Relaxed surfaces of WIr2 (Cmcm)

Miller indices refer to the conventional cell with roughly a = 8.3 Å, b = 4.8 Å, c = 4.4 Å. A slab's termination, or an adsorbate's site, needn't be the most stable one. Unless it was free, the lattice is the bulk crystal's, which may come from another functional.

A (001) slab (8 Ir and 4 W atoms), relaxed in RPBE:
12
Lattice="4.8574 0 0 -2.3931 4.227 0 0 0 21.3522" pbc="T T F"
Ir 2.006 0.686 7.418
Ir -0.391 2.084 7.418
W 2.048 3.513 7.449
W 0.415 0.712 9.557
Ir 2.855 2.105 9.555
Ir 0.425 3.522 9.555
Ir 2.039 0.705 11.797
Ir -0.391 2.122 11.797
W 2.049 3.515 11.795
W 0.416 0.714 13.903
Ir 2.856 2.143 13.934
Ir 0.458 3.541 13.934

A (001) slab with CO added as an adsorbate (1 C, 24 Ir, 1 O and 12 W atoms), relaxed in RPBE with the first 18 atoms held:
38
Lattice="-7.2505 4.227 0 -0.0712 -8.454 0 0 0 21.3522" pbc="T T F"
Ir -0.463 -6.37 6.168
W -2.88 -4.941 6.199
Ir -5.315 -3.541 6.168
Ir -0.458 -3.541 6.168
Ir -2.856 -2.143 6.168
W -5.274 -0.714 6.199
W -0.416 -0.714 6.199
Ir -2.851 0.686 6.168
Ir -5.249 2.084 6.168
Ir -2.073 -6.349 8.305
Ir -4.504 -4.932 8.305
W -6.907 -3.515 8.307
W -2.049 -3.515 8.307
Ir -4.466 -2.122 8.305
Ir -6.897 -0.705 8.305
Ir -2.039 -0.705 8.305
W -4.442 0.712 8.307
Ir -6.859 2.105 8.305
W -2.871 -4.947 10.534
Ir -5.286 -3.514 10.538
Ir -2.85 -2.109 10.541
W -5.282 -0.718 10.53
W -0.402 -0.731 10.544
Ir -5.247 2.111 10.533
Ir -0.453 -6.324 10.555
Ir -0.416 -3.538 10.556
Ir -2.803 0.714 10.551
W -6.894 -3.544 12.645
W -2.07 -3.505 12.645
W -4.403 0.733 12.633
Ir -2.121 -6.333 12.678
Ir -4.465 -4.901 12.683
Ir -4.423 -2.095 12.66
Ir -2.003 -0.696 12.682
Ir -6.844 2.191 12.688
Ir -6.92 -0.697 12.907
C -6.712 -0.644 14.761
O -6.588 -0.615 15.918

A (001) slab with CO added as an adsorbate (1 C, 24 Ir, 1 O and 12 W atoms), relaxed in RPBE with the first 18 atoms held:
38
Lattice="-7.2505 4.227 0 -0.0712 -8.454 0 0 0 21.3522" pbc="T T F"
Ir -0.463 -6.37 6.168
W -2.88 -4.941 6.199
Ir -5.315 -3.541 6.168
Ir -0.458 -3.541 6.168
Ir -2.856 -2.143 6.168
W -5.274 -0.714 6.199
W -0.416 -0.714 6.199
Ir -2.851 0.686 6.168
Ir -5.249 2.084 6.168
Ir -2.073 -6.349 8.305
Ir -4.504 -4.932 8.305
W -6.907 -3.515 8.307
W -2.049 -3.515 8.307
Ir -4.466 -2.122 8.305
Ir -6.897 -0.705 8.305
Ir -2.039 -0.705 8.305
W -4.442 0.712 8.307
Ir -6.859 2.105 8.305
Ir -0.454 -6.333 10.532
W -2.882 -4.943 10.529
Ir -5.288 -3.515 10.532
Ir -0.414 -3.528 10.55
Ir -2.866 -2.099 10.55
W -0.43 -0.737 10.536
Ir -2.812 0.713 10.541
Ir -5.245 2.131 10.541
W -5.276 -0.718 10.552
W -6.939 -3.57 12.64
W -2.049 -3.514 12.639
Ir -2.08 -6.304 12.68
Ir -4.461 -4.915 12.68
Ir -1.979 -0.672 12.684
W -4.388 0.806 12.703
Ir -6.861 2.174 12.684
Ir -4.457 -2.12 12.762
Ir -6.9 -0.696 12.762
C -5.315 -0.785 14.008
O -4.81 0.082 14.784
